Relaxed structures: Im-3m Nb(100) on P63/mmc ScAl3C3(10-10)

5 cells of Nb(100) on 1 of ScAl3C3(10-10), with [001] along [1-210]; the film is strained by +1.5% and +1.3% in the plane and −1.6% along its normal. The learned potential PET-MAD placed the film on the substrate, for up to three pairs of terminations. DFT then relaxed up to 6 Å on each side of the interface, with the rest of the substrate held and the rest of the film rigid, and the same atoms of each slab alone.

The interface (48 Al, 48 C, 35 Nb and 16 Sc atoms), relaxed in r2SCAN+rVV10:
147
Lattice="3.3425 0 0 0 16.6908 0 0 0 48" pbc="T T F"
C 1.671 4.098 6.809
Al 1.671 6.034 6.953
Al 1.67 2.191 7.082
Al 3.342 4.218 7.737
C 0.001 6.771 7.718
C 0.001 1.334 7.816
Sc 1.669 8.31 8.715
Sc 1.671 16.645 8.787
C 3.341 9.579 9.636
Al 0.001 2.168 9.716
C 0 4.155 9.708
Al 0 6.168 9.675
Al 3.342 13.096 9.701
C 0 15.128 9.746
Al 1.669 10.506 10.385
C 1.671 12.545 10.473
C 1.671 1.36 10.634
Al 1.671 4.29 10.644
C 1.671 6.84 10.619
Al 1.671 14.624 10.789
Sc 0.001 8.402 11.557
Sc 0 0.036 11.675
C 1.671 9.923 12.498
Al 1.671 12.276 12.486
Al 1.671 2.175 12.555
C 1.671 4.175 12.564
Al 1.671 6.197 12.571
C 1.671 15.321 12.629
C 0 1.456 13.516
Al 0 4.173 13.516
C 0 6.889 13.516
Al 0 10.51 13.516
C 0 12.518 13.516
Al 0 14.526 13.516
Sc 1.671 0 14.481
Sc 1.671 8.345 14.481
Al 0 2.165 15.446
C 0 4.173 15.446
Al 0 6.181 15.446
C 0 9.801 15.446
Al 0 12.518 15.446
C 0 15.235 15.446
C 1.671 1.456 16.411
Al 1.671 4.173 16.411
C 1.671 6.889 16.411
Al 1.671 10.51 16.411
C 1.671 12.518 16.411
Al 1.671 14.526 16.411
Sc 0 0 17.376
Sc 0 8.345 17.376
Al 1.671 2.165 18.341
C 1.671 4.173 18.341
Al 1.671 6.181 18.341
C 1.671 9.801 18.341
Al 1.671 12.518 18.341
C 1.671 15.235 18.341
C 0 1.456 19.306
Al 0 4.173 19.306
C 0 6.889 19.306
Al 0 10.51 19.306
C 0 12.518 19.306
Al 0 14.526 19.306
Sc 1.671 0 20.271
Sc 1.671 8.345 20.271
Al 0 2.165 21.235
C 0 4.173 21.235
Al 0 6.181 21.235
C 0 9.801 21.235
Al 0 12.518 21.235
C 0 15.235 21.235
C 1.671 1.456 22.2
Al 1.671 4.173 22.2
C 1.671 6.889 22.2
Al 1.671 10.51 22.2
C 1.671 12.518 22.2
Al 1.671 14.526 22.2
Sc 0 0 23.165
Sc 0 8.345 23.165
Al 1.671 2.165 24.13
C 1.671 4.173 24.13
Al 1.671 6.181 24.13
C 1.671 9.801 24.13
Al 1.671 12.518 24.13
C 1.671 15.235 24.13
Al 0 10.49 25.018
C 0 6.99 25.059
C 0 12.515 25.055
Al 0 14.543 25.096
C 0 1.6 25.207
Al 0 3.935 25.19
Sc 1.672 8.347 26.013
Sc 1.671 0.121 26.069
Al 0 6.179 26.91
Al 0.001 12.212 26.942
C 0.001 9.855 26.992
C 0.001 15.383 26.957
C 0 4.237 27.173
Al 0 2.311 27.428
Al 1.672 14.516 27.74
C 1.672 12.48 27.813
C 1.672 6.826 27.936
Al 1.672 10.417 27.991
Al 1.672 4.603 28.266
C 1.672 1.542 28.417
Sc 0.001 8.09 28.946
Sc 0.001 16.588 28.935
Al 1.672 12.799 29.649
C 1.672 15.036 29.727
C 1.673 9.58 29.834
Nb 1.672 2.314 30.513
Al 0.001 10.515 30.637
C 0.001 12.467 30.642
Al 0.001 14.44 30.766
Nb 1.674 5.332 31.286
Nb 1.673 8.751 31.839
Nb 1.673 16.271 31.765
Nb 1.672 12.432 32.324
Nb 0.008 3.968 32.876
Nb 0.005 1.081 33.216
Nb 0.005 7.119 33.239
Nb 0.004 10.527 33.526
Nb 0.005 14.389 33.552
Nb 1.681 5.678 34.821
Nb 1.681 2.522 34.895
Nb 1.679 8.96 34.991
Nb 1.68 15.94 34.989
Nb 1.681 12.458 35.134
Nb 0.012 0.788 36.577
Nb 0.012 4.126 36.577
Nb 0.012 7.465 36.577
Nb 0.012 10.803 36.577
Nb 0.012 14.141 36.577
Nb 1.684 2.458 38.216
Nb 1.684 5.796 38.216
Nb 1.684 9.135 38.216
Nb 1.684 12.473 38.216
Nb 1.684 15.811 38.216
Nb 0.01 0.786 39.863
Nb 0.01 4.124 39.863
Nb 0.01 7.462 39.863
Nb 0.01 10.8 39.863
Nb 0.01 14.139 39.863
Nb 1.679 2.451 41.292
Nb 1.679 5.79 41.292
Nb 1.679 9.128 41.292
Nb 1.679 12.466 41.292
Nb 1.679 15.804 41.292

The slab of P63/mmc ScAl3C3(10-10) alone (48 Al, 48 C and 16 Sc atoms), relaxed in r2SCAN+rVV10:
112
Lattice="3.3425 0 0 0 16.6908 0 0 0 38.4" pbc="T T F"
C 1.671 4.098 7.184
Al 1.671 6.034 7.327
Al 1.67 2.191 7.456
Al 3.342 4.218 8.111
C 0.001 6.771 8.093
C 0.001 1.334 8.191
Sc 1.669 8.31 9.09
Sc 1.671 16.645 9.162
Al 0 6.168 10.05
C 3.341 9.579 10.01
Al 0.001 2.168 10.091
C 0 4.155 10.083
Al 3.342 13.096 10.076
C 0 15.128 10.121
Al 1.669 10.506 10.76
C 1.671 12.545 10.847
C 1.671 1.36 11.009
Al 1.671 4.29 11.019
C 1.671 6.84 10.994
Al 1.671 14.624 11.163
Sc 0.001 8.402 11.932
Sc 0 0.036 12.05
Al 1.671 2.175 12.929
C 1.671 4.175 12.939
Al 1.671 6.197 12.945
C 1.671 9.923 12.873
Al 1.671 12.276 12.861
C 1.671 15.321 13.004
C 0 1.456 13.891
Al 0 4.173 13.891
C 0 6.889 13.891
Al 0 10.51 13.891
C 0 12.518 13.891
Al 0 14.526 13.891
Sc 1.671 0 14.856
Sc 1.671 8.345 14.856
Al 0 2.165 15.821
C 0 4.173 15.821
Al 0 6.181 15.821
C 0 9.801 15.821
Al 0 12.518 15.821
C 0 15.235 15.821
C 1.671 1.456 16.786
Al 1.671 4.173 16.786
C 1.671 6.889 16.786
Al 1.671 10.51 16.786
C 1.671 12.518 16.786
Al 1.671 14.526 16.786
Sc 0 0 17.751
Sc 0 8.345 17.751
Al 1.671 2.165 18.716
C 1.671 4.173 18.716
Al 1.671 6.181 18.716
C 1.671 9.801 18.716
Al 1.671 12.518 18.716
C 1.671 15.235 18.716
C 0 1.456 19.68
Al 0 4.173 19.68
C 0 6.889 19.68
Al 0 10.51 19.68
C 0 12.518 19.68
Al 0 14.526 19.68
Sc 1.671 0 20.645
Sc 1.671 8.345 20.645
Al 0 2.165 21.61
C 0 4.173 21.61
Al 0 6.181 21.61
C 0 9.801 21.61
Al 0 12.518 21.61
C 0 15.235 21.61
C 1.671 1.456 22.575
Al 1.671 4.173 22.575
C 1.671 6.889 22.575
Al 1.671 10.51 22.575
C 1.671 12.518 22.575
Al 1.671 14.526 22.575
Sc 0 0 23.54
Sc 0 8.345 23.54
Al 1.671 2.165 24.505
C 1.671 4.173 24.505
Al 1.671 6.181 24.505
C 1.671 9.801 24.505
Al 1.671 12.518 24.505
C 1.671 15.235 24.505
C 0 6.979 25.399
C 0 1.577 25.515
Al 0 3.929 25.524
Al 0 10.524 25.473
C 0 12.52 25.462
Al 0 14.543 25.464
Sc 1.672 8.39 26.354
Sc 1.671 0.062 26.476
Al 0 6.271 27.242
C 0 9.722 27.391
Al 0 12.626 27.39
C 0 15.199 27.406
C 0 4.197 27.535
Al 3.342 2.171 27.619
Al 1.671 4.738 28.325
C 1.671 6.78 28.273
Al 1.671 10.513 28.325
C 1.671 12.5 28.334
C 1.671 1.254 28.382
Al 1.671 14.521 28.362
Sc 0 8.31 29.232
Sc 0 16.671 29.297
C 1.671 9.671 30.221
Al 1.671 12.575 30.304
C 1.671 15.122 30.32
Al 0 10.539 30.982
Al 0 14.389 31.102
C 0 12.446 31.243

The strained slab of Im-3m Nb(100) alone (35 Nb atoms), relaxed in r2SCAN+rVV10:
35
Lattice="3.3425 0 0 0 16.6908 0 0 0 23.04" pbc="T T F"
Nb 1.679 2.443 6.863
Nb 1.679 5.791 6.861
Nb 1.678 9.138 6.863
Nb 1.679 12.453 6.862
Nb 1.678 15.819 6.861
Nb 0.01 4.123 8.248
Nb 0.01 7.464 8.248
Nb 0.01 14.139 8.242
Nb 0.01 0.786 8.26
Nb 0.01 10.8 8.26
Nb 1.685 2.458 9.907
Nb 1.685 5.795 9.905
Nb 1.684 9.132 9.906
Nb 1.685 12.473 9.905
Nb 1.684 15.809 9.905
Nb 0.018 0.79 11.518
Nb 0.018 4.128 11.518
Nb 0.018 7.467 11.518
Nb 0.018 10.805 11.518
Nb 0.018 14.143 11.518
Nb 1.69 2.461 13.157
Nb 1.69 5.799 13.157
Nb 1.69 9.137 13.157
Nb 1.69 12.475 13.157
Nb 1.69 15.813 13.157
Nb 0.016 0.788 14.804
Nb 0.016 4.126 14.804
Nb 0.016 7.465 14.804
Nb 0.016 10.803 14.804
Nb 0.016 14.141 14.804
Nb 1.685 2.454 16.233
Nb 1.685 5.792 16.233
Nb 1.685 9.13 16.233
Nb 1.685 12.468 16.233
Nb 1.685 15.806 16.233
